Relaxed structures: P213 CoSi(110) on P63/m Ti3Se4(10-10)

4 cells of CoSi(110) on 3 of Ti3Se4(10-10), with [1-1-2] along [1-213]; the film is strained by −0.1% and −2.5% in the plane and +1.2% along its normal. The learned potential PET-MAD placed the film on the substrate, for up to three pairs of terminations. DFT then relaxed up to 6 Å on each side of the interface, with the rest of the substrate held and the rest of the film rigid, and the same atoms of each slab alone.

The interface (64 Co, 48 Se, 64 Si and 36 Ti atoms), relaxed in r2SCAN+rVV10:
212
Lattice="3.568 9.8573 0 -10.704 0 0 0 0 43.2" pbc="T T F"
Se -9.812 1.861 7.174
Se -6.244 1.861 7.174
Se -2.676 1.861 7.174
Se -8.029 4.933 7.217
Se -4.461 4.933 7.217
Se -0.893 4.933 7.217
Se -4.462 8.451 7.578
Se -0.894 8.451 7.578
Se 2.674 8.451 7.578
Ti -6.245 6.661 7.939
Ti -2.677 6.661 7.939
Ti 0.891 6.661 7.939
Ti -8.03 0.998 8.722
Ti -4.462 0.998 8.722
Ti -0.894 0.998 8.722
Ti -6.246 3.801 8.803
Ti -2.678 3.801 8.803
Ti 0.89 3.801 8.803
Ti -4.46 7.875 10.099
Ti -0.892 7.875 10.099
Ti 2.676 7.875 10.099
Se -6.246 6.035 10.309
Se -2.678 6.035 10.309
Se 0.89 6.035 10.309
Se -6.246 9.776 10.268
Se -2.678 9.776 10.268
Se 0.89 9.776 10.268
Se -8.031 2.919 10.416
Se -4.463 2.919 10.416
Se -0.895 2.919 10.416
Ti -8.028 0.756 11.971
Ti -4.46 0.756 11.971
Ti -0.892 0.756 11.971
Se -4.46 8.146 12.672
Se -0.892 8.146 12.672
Se 2.676 8.146 12.672
Se -9.812 1.712 13.509
Se -6.244 1.712 13.509
Se -2.676 1.712 13.509
Ti -6.244 9.101 14.21
Ti -2.676 9.101 14.21
Ti 0.892 9.101 14.21
Se -6.244 6.899 15.667
Se -2.676 6.899 15.667
Se 0.892 6.899 15.667
Se -8.028 0 15.936
Se -4.46 0 15.936
Se -0.892 0 15.936
Ti -9.812 1.873 16.144
Ti -6.244 1.873 16.144
Ti -2.676 1.873 16.144
Se -8.028 3.682 16.086
Se -4.46 3.682 16.086
Se -0.892 3.682 16.086
Ti -8.024 6.065 17.257
Ti -4.461 6.051 17.259
Ti -0.896 6.052 17.26
Ti -6.232 8.732 17.456
Ti -2.682 8.729 17.459
Ti 0.889 8.735 17.455
Ti -4.467 3.046 18.545
Ti -0.901 3.038 18.546
Se -9.807 1.247 18.631
Se -6.242 1.237 18.629
Se -2.681 1.247 18.631
Ti -8.011 3.042 18.56
Se -6.253 4.922 18.75
Se -2.673 4.918 18.764
Se 0.895 4.909 18.762
Se 2.68 7.917 19.046
Se -4.457 7.871 19.059
Se -0.894 7.889 19.052
Ti -8.021 5.735 20.439
Ti -4.464 5.623 20.491
Ti -0.905 5.706 20.517
Se -7.972 3.246 21.237
Se -4.498 3.161 21.194
Se -0.858 3.247 21.18
Se 0.903 6.76 21.935
Se -6.195 6.651 22.023
Se -2.764 6.36 22.104
Ti 0.961 4.348 22.61
Ti -6.203 4.246 22.772
Ti -2.728 3.796 22.882
Si -4.132 0.281 24.122
Si -4.019 7.713 24.128
Si -0.612 2.712 24.188
Si -7.903 5.204 24.253
Si -4.867 2.798 24.538
Co -6.247 6.885 24.491
Si -8.388 0.325 24.647
Co -2.744 2.023 24.72
Si -1.288 5.244 24.657
Si 2.337 7.775 24.714
Co -2.696 9.409 24.729
Co 0.791 4.395 24.896
Co -6.852 1.995 25.325
Co -3.297 4.439 25.299
Co 0.294 6.886 25.328
Co -6.841 9.364 25.356
Co -9.638 2.004 25.543
Co -6.083 4.471 25.53
Co -2.479 6.942 25.616
Co 1.073 9.411 25.562
Si -1.048 1.159 26.137
Si -4.631 6.096 26.066
Si -1.031 8.562 26.114
Si -8.171 3.622 26.186
Co -4.617 0.981 26.264
Co -1.087 3.423 26.336
Co -8.202 5.928 26.321
Co -4.608 8.346 26.256
Si -6.738 0.281 26.817
Si -3.203 2.749 26.834
Si -6.728 7.653 26.785
Si 0.359 5.251 26.912
Si -9.436 0.286 27.198
Si -5.867 2.759 27.18
Si -2.317 5.231 27.209
Si 1.252 7.703 27.198
Si -3.065 0.289 27.775
Co -8.061 2.007 27.796
Si 0.499 2.75 27.787
Co -4.5 4.486 27.772
Si -6.632 5.216 27.788
Co -0.921 6.957 27.827
Si -3.069 7.676 27.79
Co 2.649 9.405 27.807
Co -5.142 6.938 28.426
Co -1.564 9.404 28.44
Co -1.574 2.009 28.455
Co -8.705 4.474 28.456
Co -4.279 2.009 28.712
Co -0.72 4.47 28.739
Co -7.84 6.946 28.704
Co -4.269 9.407 28.709
Co -9.988 0.977 29.344
Si -6.414 1.204 29.345
Co -6.419 3.444 29.341
Si -2.862 3.668 29.344
Co 0.716 8.376 29.345
Si -6.411 8.594 29.342
Co -2.864 5.906 29.353
Si 0.722 6.137 29.362
Si -1.403 0.283 29.953
Si -8.539 2.747 29.953
Si -4.971 5.211 29.953
Si -1.403 7.676 29.953
Si -4.093 0.281 30.349
Si -0.525 2.746 30.349
Si -7.661 5.21 30.349
Si -4.093 7.674 30.349
Si -8.427 0.286 30.912
Co -2.714 2.01 30.921
Si -4.859 2.751 30.912
Co 0.854 4.474 30.921
Si -1.292 5.215 30.912
Co -6.282 6.939 30.921
Si 2.276 7.679 30.912
Co -2.714 9.403 30.921
Co -6.931 2.008 31.551
Co -3.363 4.472 31.551
Co 0.205 6.937 31.551
Co -6.931 9.401 31.551
Co -9.619 2.015 31.807
Co -6.051 4.479 31.807
Co -2.483 6.943 31.807
Co 1.085 9.408 31.807
Co -4.634 0.972 32.46
Si -1.074 1.217 32.482
Co -1.066 3.436 32.46
Si -8.21 3.682 32.482
Co -8.202 5.9 32.46
Si -4.642 6.146 32.482
Co -4.634 8.365 32.46
Si -1.074 8.61 32.482
Si -6.738 0.267 33.067
Si -3.17 2.731 33.067
Si 0.398 5.196 33.067
Si -6.738 7.66 33.067
Si -9.447 0.288 33.434
Si -5.879 2.753 33.434
Si -2.311 5.217 33.434
Si 1.257 7.681 33.434
Co -8.071 2.017 33.951
Co -4.503 4.481 33.951
Co -0.935 6.945 33.951
Co 2.633 9.409 33.951
Si -3.102 0.311 34.159
Si 0.466 2.775 34.159
Si -6.67 5.239 34.159
Si -3.102 7.704 34.159
Co -1.581 1.984 34.686
Co -8.717 4.448 34.686
Co -5.149 6.912 34.686
Co -1.581 9.377 34.686
Co -4.286 2.073 34.873
Co -0.718 4.537 34.873
Co -7.854 7.002 34.873
Co -4.286 9.466 34.873
Co -10.003 0.955 35.522
Co -6.435 3.419 35.522
Co -2.867 5.883 35.522
Co 0.701 8.348 35.522
Si -6.373 1.195 35.56
Si -2.805 3.659 35.56
Si 0.763 6.124 35.56
Si -6.373 8.588 35.56
Si -1.367 0.151 36.099
Si -8.503 2.615 36.099
Si -4.935 5.079 36.099
Si -1.367 7.544 36.099

The strained slab of P213 CoSi(110) alone (64 Co and 64 Si atoms), relaxed in r2SCAN+rVV10:
128
Lattice="3.568 9.8573 0 -10.704 0 0 0 0 25.6" pbc="T T F"
Si -4.199 0.332 6.793
Si -0.631 2.796 6.793
Si -7.767 5.261 6.793
Si -4.199 7.725 6.793
Si -8.413 0.343 7.324
Si -4.845 2.807 7.324
Si -1.277 5.271 7.324
Si 2.291 7.736 7.324
Co -2.741 2.003 7.398
Co 0.827 4.467 7.398
Co -6.31 6.931 7.398
Co -2.741 9.396 7.398
Co -6.853 1.973 8.018
Co -3.284 4.437 8.018
Co 0.283 6.902 8.018
Co -6.853 9.366 8.018
Co -9.646 2.02 8.202
Co -6.079 4.484 8.202
Co -2.511 6.949 8.202
Co 1.057 9.413 8.202
Si -1.052 1.161 8.75
Si -8.188 3.625 8.75
Si -4.62 6.089 8.75
Si -1.052 8.553 8.75
Co -4.632 0.959 8.961
Co -1.064 3.424 8.961
Co -8.2 5.888 8.961
Co -4.632 8.352 8.961
Si -6.755 0.276 9.487
Si -3.187 2.74 9.487
Si 0.381 5.205 9.487
Si -6.755 7.669 9.487
Si -9.45 0.302 9.854
Si -5.882 2.766 9.854
Si -2.314 5.23 9.854
Si 1.254 7.695 9.854
Si -3.064 0.281 10.433
Si 0.504 2.746 10.433
Si -6.632 5.21 10.433
Si -3.064 7.674 10.433
Co -8.066 2.013 10.465
Co -4.498 4.478 10.465
Co -0.93 6.942 10.465
Co 2.638 9.406 10.465
Co -1.57 2.012 11.104
Co -8.706 4.476 11.104
Co -5.138 6.941 11.104
Co -1.57 9.405 11.104
Co -4.28 2.009 11.366
Co -0.712 4.473 11.366
Co -7.848 6.937 11.366
Co -4.28 9.402 11.366
Co -9.99 0.975 12
Si -6.422 1.2 12.004
Co -6.422 3.439 12
Si -2.854 3.665 12.004
Co -2.854 5.904 12
Si 0.714 6.129 12.004
Co 0.714 8.368 12
Si -6.422 8.593 12.004
Si -1.401 0.28 12.609
Si -8.537 2.744 12.609
Si -4.969 5.209 12.609
Si -1.401 7.673 12.609
Si -4.092 0.279 13.004
Si -0.524 2.743 13.004
Si -7.66 5.208 13.004
Si -4.092 7.672 13.004
Si -8.426 0.284 13.568
Co -2.713 2.008 13.576
Si -4.858 2.748 13.568
Co 0.855 4.472 13.576
Si -1.29 5.212 13.568
Co -6.281 6.936 13.576
Si 2.278 7.677 13.568
Co -2.713 9.401 13.576
Co -6.93 2.006 14.206
Co -3.362 4.47 14.206
Co 0.206 6.934 14.206
Co -6.93 9.399 14.206
Co -9.618 2.012 14.463
Co -6.05 4.476 14.463
Co -2.482 6.941 14.463
Co 1.086 9.405 14.463
Co -4.632 0.969 15.115
Si -1.073 1.215 15.138
Co -1.064 3.434 15.115
Si -8.209 3.679 15.138
Co -8.2 5.898 15.115
Si -4.641 6.144 15.138
Co -4.632 8.362 15.115
Si -1.073 8.608 15.138
Si -6.736 0.264 15.723
Si -3.169 2.729 15.723
Si 0.399 5.193 15.723
Si -6.737 7.657 15.723
Si -9.445 0.286 16.09
Si -5.877 2.75 16.09
Si -2.309 5.215 16.09
Si 1.258 7.679 16.09
Co -8.069 2.014 16.607
Co -4.501 4.478 16.607
Co -0.933 6.943 16.607
Co 2.635 9.407 16.607
Si -3.1 0.308 16.815
Si 0.468 2.773 16.815
Si -6.668 5.237 16.815
Si -3.1 7.701 16.815
Co -1.579 1.981 17.342
Co -8.715 4.446 17.342
Co -5.147 6.91 17.342
Co -1.579 9.374 17.342
Co -4.285 2.071 17.529
Co -0.717 4.535 17.529
Co -7.853 6.999 17.529
Co -4.285 9.464 17.529
Co -10.002 0.952 18.177
Si -6.372 1.193 18.216
Co -6.434 3.416 18.177
Si -2.804 3.657 18.216
Co -2.866 5.881 18.177
Si 0.764 6.121 18.216
Co 0.702 8.345 18.177
Si -6.372 8.586 18.216
Si -1.365 0.148 18.755
Si -8.501 2.613 18.755
Si -4.933 5.077 18.755
Si -1.365 7.541 18.755

The interface (64 Co, 48 Se, 64 Si and 36 Ti atoms), relaxed in r2SCAN+rVV10:
212
Lattice="3.568 9.8573 0 -10.704 0 0 0 0 44.8" pbc="T T F"
Se -8.024 3.688 7.2
Se -4.456 3.688 7.2
Se -0.887 3.688 7.2
Ti -6.24 3.926 8.824
Ti -2.672 3.926 8.824
Ti 0.896 3.926 8.824
Se -9.812 1.916 10.261
Se -6.244 1.916 10.261
Se -2.676 1.916 10.261
Se -8.028 5.045 10.421
Se -4.46 5.045 10.421
Se -0.892 5.045 10.421
Se -4.459 8.636 10.63
Se -0.891 8.636 10.63
Se 2.677 8.636 10.63
Ti -6.242 6.875 10.914
Ti -2.674 6.875 10.914
Ti 0.894 6.875 10.914
Ti -8.028 1.135 11.882
Ti -4.46 1.135 11.882
Ti -0.892 1.135 11.882
Ti -6.243 3.797 12.033
Ti -2.675 3.797 12.033
Ti 0.893 3.797 12.033
Se -6.244 6.175 13.24
Se -2.676 6.175 13.24
Se 0.892 6.175 13.24
Ti -4.458 7.988 13.151
Ti -0.89 7.988 13.151
Ti 2.678 7.988 13.151
Se -9.812 0 13.39
Se -6.244 0 13.39
Se -2.676 0 13.39
Se -8.028 2.958 13.659
Se -4.46 2.958 13.659
Se -0.892 2.958 13.659
Ti -8.028 0.756 15.116
Ti -4.46 0.756 15.116
Ti -0.892 0.756 15.116
Se -4.46 8.146 15.817
Se -0.892 8.146 15.817
Se 2.676 8.146 15.817
Se -9.812 1.712 16.654
Se -6.244 1.712 16.654
Se -2.676 1.712 16.654
Ti -6.244 9.101 17.355
Ti -2.676 9.101 17.355
Ti 0.892 9.101 17.355
Se -6.244 6.899 18.812
Se -2.676 6.899 18.812
Se 0.892 6.899 18.812
Se -8.016 0.069 19.038
Se -4.464 0.084 19.018
Se -0.892 0.069 19.047
Se -4.477 3.766 19.103
Se -0.889 3.745 19.189
Se -8.036 3.763 19.183
Ti -9.797 1.937 19.314
Ti -6.253 1.945 19.299
Ti -2.692 1.95 19.305
Ti -8.02 6.038 20.418
Ti -0.929 6.03 20.429
Ti -4.443 6.069 20.412
Ti -6.205 8.823 20.493
Ti -2.635 8.824 20.508
Ti 0.84 8.806 20.499
Ti -4.437 3.053 21.494
Ti -8.041 3.073 21.599
Ti -0.941 3.081 21.615
Se -9.829 1.297 21.806
Se -6.245 1.292 21.802
Se -2.688 1.272 21.796
Se -2.755 4.891 22
Se 2.679 8.001 21.977
Se -6.195 4.879 22.064
Se -0.9 7.933 22.055
Se -4.414 8.007 22.079
Se 0.859 4.897 22.205
Ti -7.893 6.029 23.574
Ti -4.477 6.081 23.67
Se 1.102 7.665 24.609
Se -2.078 6.351 24.655
Se -6.382 7.605 24.673
Ti 0.265 5.074 24.883
Si -1.045 2.53 25.637
Si -4.567 0.118 25.72
Si -8.067 4.706 25.703
Si -4.357 7.409 25.821
Si -3.909 4.825 26.215
Co -6.018 5.717 26.175
Si -0.285 0.082 26.279
Co -2.417 0.778 26.331
Si -7.458 2.344 26.27
Co 1.123 3.178 26.328
Co -2.315 8.156 26.261
Si -0.261 7.356 26.468
Co -5.452 3.231 26.911
Co -1.81 5.692 26.922
Co 1.771 8.155 26.946
Co -8.981 0.774 26.991
Co -2.654 3.209 27.143
Co -6.192 8.134 27.106
Co -6.216 0.722 27.163
Co 0.954 5.618 27.217
Si -4.102 1.597 27.72
Si -0.541 4.025 27.727
Si -7.627 6.493 27.746
Si -4.081 8.972 27.735
Co -0.527 1.803 27.865
Co -7.655 4.242 27.872
Co -4.085 6.676 27.868
Co -0.505 9.177 27.867
Si -1.967 0.029 28.418
Si -5.537 4.936 28.384
Si -1.983 7.412 28.44
Si -9.105 2.473 28.452
Si -6.407 2.457 28.784
Si -2.846 4.905 28.784
Si 0.749 7.391 28.829
Si -6.413 9.843 28.801
Si -5.639 0.014 29.373
Co -7.785 0.737 29.404
Si -2.085 2.474 29.379
Co -4.232 3.202 29.39
Si 1.496 4.929 29.416
Co -0.664 5.665 29.381
Si -5.65 7.398 29.365
Co 2.908 8.141 29.387
Co -3.574 0.748 30.035
Co -0.007 3.212 30.04
Co -7.133 5.682 30.026
Co -3.583 8.138 30.021
Co -0.875 0.744 30.301
Co -8.003 3.206 30.312
Co -4.443 5.668 30.29
Co -0.873 8.14 30.3
Si -9.436 1.548 30.944
Co -5.861 1.776 30.936
Si -5.867 4.018 30.936
Co -2.296 4.236 30.937
Si -2.302 6.477 30.938
Si 1.27 8.946 30.945
Co -5.863 9.164 30.936
Co 1.277 6.699 30.956
Si -7.314 0.009 31.543
Si -3.746 2.473 31.543
Si -0.178 4.937 31.543
Si -7.314 7.402 31.543
Si -4.623 0.01 31.939
Si -1.056 2.474 31.939
Si -8.192 4.939 31.939
Si -4.623 7.403 31.939
Si -0.29 0.005 32.502
Co -2.435 0.745 32.511
Si -7.425 2.469 32.502
Co 1.133 3.21 32.511
Si -3.857 4.934 32.502
Co -6.003 5.674 32.511
Si -0.289 7.398 32.502
Co -2.435 8.139 32.511
Co -8.922 0.748 33.141
Co -5.354 3.212 33.141
Co -1.786 5.676 33.141
Co 1.782 8.14 33.141
Co -6.234 0.741 33.397
Co -2.666 3.205 33.397
Co 0.902 5.67 33.397
Co -6.234 8.134 33.397
Co -0.515 1.784 34.05
Co -7.651 4.248 34.05
Co -4.083 6.713 34.05
Co -0.515 9.177 34.05
Si -4.075 1.538 34.073
Si -0.507 4.003 34.073
Si -7.643 6.467 34.073
Si -4.075 8.931 34.073
Si -1.979 0.024 34.658
Si -9.115 2.489 34.658
Si -5.547 4.953 34.658
Si -1.979 7.417 34.658
Si -9.974 0.003 35.025
Si -6.406 2.467 35.025
Si -2.838 4.931 35.025
Si 0.73 7.396 35.025
Co -7.782 0.739 35.542
Co -4.214 3.203 35.542
Co -0.646 5.668 35.542
Co 2.922 8.132 35.542
Si -2.047 2.445 35.749
Si 1.521 4.909 35.749
Si -5.615 7.373 35.749
Si -2.047 9.838 35.749
Co -3.568 0.772 36.276
Co 0 3.236 36.276
Co -7.136 5.701 36.276
Co -3.568 8.165 36.276
Co -0.863 0.682 36.463
Co -7.999 3.147 36.463
Co -4.431 5.611 36.463
Co -0.863 8.075 36.463
Co -5.85 1.801 37.112
Co -2.282 4.266 37.112
Co 1.286 6.73 37.112
Co -5.85 9.194 37.112
Si -9.48 1.56 37.15
Si -5.912 4.025 37.15
Si -2.344 6.489 37.15
Si 1.224 8.953 37.15
Si -7.35 0.141 37.689
Si -3.782 2.605 37.689
Si -0.214 5.069 37.689
Si -7.35 7.534 37.689

The interface (64 Co, 48 Se, 64 Si and 36 Ti atoms), relaxed in r2SCAN+rVV10:
212
Lattice="3.568 9.8573 0 -10.704 0 0 0 0 43.2" pbc="T T F"
Ti -8.022 5.456 7.107
Ti -4.454 5.456 7.107
Ti -0.886 5.456 7.107
Se -8.029 3.107 7.366
Se -4.461 3.107 7.366
Se -0.893 3.107 7.366
Se -6.24 6.734 8.218
Se -2.672 6.734 8.218
Se 0.896 6.734 8.218
Ti -6.242 4.183 8.918
Ti -2.674 4.183 8.918
Ti 0.894 4.183 8.918
Se -9.814 1.992 10.398
Se -6.246 1.992 10.398
Se -2.678 1.992 10.398
Se -8.029 4.961 10.684
Se -4.461 4.961 10.684
Se -0.893 4.961 10.684
Se -4.46 8.645 10.83
Se -0.892 8.645 10.83
Se 2.676 8.645 10.83
Ti -6.242 6.846 10.912
Ti -2.674 6.846 10.912
Ti 0.894 6.846 10.912
Ti -8.028 1.151 11.985
Ti -4.46 1.151 11.985
Ti -0.892 1.151 11.985
Ti -6.244 3.812 12.188
Ti -2.676 3.812 12.188
Ti 0.892 3.812 12.188
Ti -4.46 7.984 13.307
Ti -0.892 7.984 13.307
Ti 2.676 7.984 13.307
Se -6.244 6.175 13.366
Se -2.676 6.175 13.366
Se 0.892 6.175 13.366
Se -9.812 0 13.515
Se -6.244 0 13.515
Se -2.676 0 13.515
Se -8.028 2.958 13.784
Se -4.46 2.958 13.784
Se -0.892 2.958 13.784
Ti -8.028 0.756 15.241
Ti -4.46 0.756 15.241
Ti -0.892 0.756 15.241
Se -4.46 8.146 15.943
Se -0.892 8.146 15.943
Se 2.676 8.146 15.943
Se -9.812 1.712 16.779
Se -6.244 1.712 16.779
Se -2.676 1.712 16.779
Ti -6.244 9.101 17.48
Ti -2.676 9.101 17.48
Ti 0.892 9.101 17.48
Se -6.198 6.883 18.947
Se 0.865 6.85 18.973
Se -2.681 6.883 18.957
Se -8.002 0.045 19.168
Se -4.467 0.026 19.187
Se -0.894 0.036 19.165
Se -8.016 3.723 19.338
Ti -9.789 1.919 19.404
Ti -6.253 1.909 19.422
Ti -2.685 1.929 19.38
Se -4.446 3.701 19.418
Se -0.904 3.664 19.551
Ti -7.978 6.037 20.524
Ti -4.409 6.043 20.624
Ti -0.991 6.062 20.636
Ti -6.206 8.827 20.617
Ti 0.861 8.733 20.676
Ti -2.67 8.77 20.694
Se -2.637 1.207 21.789
Ti -7.99 3.108 21.813
Se -9.805 1.317 21.872
Se -6.253 1.289 21.934
Ti -4.378 3.1 21.934
Se 0.902 4.959 22.099
Se -6.209 4.947 22.177
Se 2.759 7.93 22.165
Ti -1.04 3.126 22.335
Se -2.727 5.068 22.263
Se -4.501 7.987 22.268
Se -0.891 7.953 22.307
Si -3.207 2.564 24.273
Si -6.813 0.158 24.355
Si 0.307 5.026 24.403
Si -6.94 7.521 24.375
Si -9.651 2.448 24.735
Co -4.659 8.214 24.685
Co -1.038 3.265 24.792
Si -6.124 4.959 24.754
Si -2.567 0.013 24.88
Co -4.671 0.844 24.908
Si -2.578 7.349 24.909
Co -8.257 5.75 24.988
Co -7.681 3.299 25.429
Co -0.543 0.832 25.508
Co -4.118 5.762 25.528
Co -0.556 8.221 25.478
Co -8.461 0.808 25.721
Co -4.886 3.285 25.662
Co -1.325 5.72 25.758
Co 2.201 8.205 25.779
Si -6.344 1.678 26.284
Si -2.776 4.114 26.267
Si 0.773 6.585 26.328
Si -6.33 9.054 26.26
Co -2.762 1.869 26.416
Co -6.334 6.799 26.439
Co -2.784 9.225 26.418
Co 0.799 4.295 26.465
Si -4.224 0.078 26.979
Si -0.634 2.532 26.985
Si -7.779 4.985 26.998
Si -4.231 7.482 26.958
Si -8.654 2.52 27.335
Si -1.517 0.069 27.37
Si -5.092 4.99 27.357
Si -1.518 7.454 27.366
Si -7.897 0.073 27.935
Si -4.331 2.543 27.918
Co -6.477 3.276 27.939
Co -10.036 0.807 27.963
Si -0.767 4.988 27.955
Co -2.904 5.732 27.959
Si -7.899 7.47 27.951
Co 0.649 8.207 27.974
Co -5.826 0.816 28.584
Co -2.265 3.269 28.597
Co 1.308 5.74 28.602
Co -5.823 8.207 28.594
Co -3.125 0.814 28.855
Co 0.45 3.272 28.876
Co -6.694 5.739 28.867
Co -3.123 8.203 28.858
Si -0.98 1.619 29.499
Co -8.108 1.841 29.496
Si -8.118 4.078 29.503
Co -4.546 4.305 29.495
Si -4.548 6.548 29.498
Co -0.978 6.77 29.507
Si -0.987 9.015 29.503
Co 2.59 9.237 29.508
Si -9.566 0.075 30.105
Si -5.998 2.54 30.105
Si -2.43 5.004 30.105
Si 1.138 7.468 30.105
Si -6.876 0.076 30.501
Si -3.308 2.541 30.501
Si 0.26 5.005 30.501
Si -6.876 7.469 30.501
Si -2.541 0.072 31.064
Co -4.687 0.812 31.073
Si -9.677 2.536 31.064
Co -1.119 3.276 31.073
Si -6.109 5 31.064
Co -8.255 5.741 31.073
Si -2.541 7.465 31.064
Co -4.687 8.205 31.073
Co -0.47 0.814 31.703
Co -7.605 3.278 31.703
Co -4.037 5.743 31.703
Co -0.47 8.207 31.703
Co -8.486 0.808 31.959
Co -4.918 3.272 31.959
Co -1.35 5.736 31.959
Co 2.218 8.201 31.959
Si -6.327 1.605 32.635
Co -2.767 1.851 32.612
Si -2.759 4.069 32.635
Co 0.801 4.315 32.612
Si 0.809 6.534 32.635
Co -6.335 6.779 32.612
Si -6.327 8.998 32.635
Co -2.767 9.243 32.612
Si -4.231 0.091 33.219
Si -0.663 2.555 33.219
Si -7.799 5.02 33.219
Si -4.231 7.484 33.219
Si -1.522 0.07 33.586
Si -8.658 2.534 33.586
Si -5.09 4.998 33.586
Si -1.522 7.462 33.586
Co -10.034 0.806 34.103
Co -6.466 3.27 34.103
Co -2.898 5.734 34.103
Co 0.67 8.199 34.103
Si -7.867 0.047 34.311
Si -4.299 2.511 34.311
Si -0.731 4.976 34.311
Si -7.867 7.44 34.311
Co -5.82 0.839 34.838
Co -2.252 3.303 34.838
Co 1.316 5.767 34.838
Co -5.82 8.232 34.838
Co -3.115 0.749 35.025
Co 0.453 3.213 35.025
Co -6.682 5.678 35.025
Co -3.115 8.142 35.025
Si -1.028 1.627 35.712
Co -8.102 1.868 35.674
Si -8.164 4.091 35.712
Co -4.534 4.332 35.674
Si -4.596 6.556 35.712
Co -0.966 6.796 35.674
Si -1.028 9.02 35.712
Co 2.602 9.261 35.674
Si -9.602 0.207 36.251
Si -6.034 2.672 36.251
Si -2.466 5.136 36.251
Si 1.102 7.6 36.251
